Relaxed crystal structures

ZnCN2 (P42/mmc), relaxed in HSE06:
{"group": "P4_2/mmc", "cell": {"a": 3.375, "c": 9.262}, "sites": [["Zn", "2e", 0, 0, 0.25], ["C", "2c", 0, 0.5, 0], ["N", "4i", 0, 0.5, 0.1316]]}
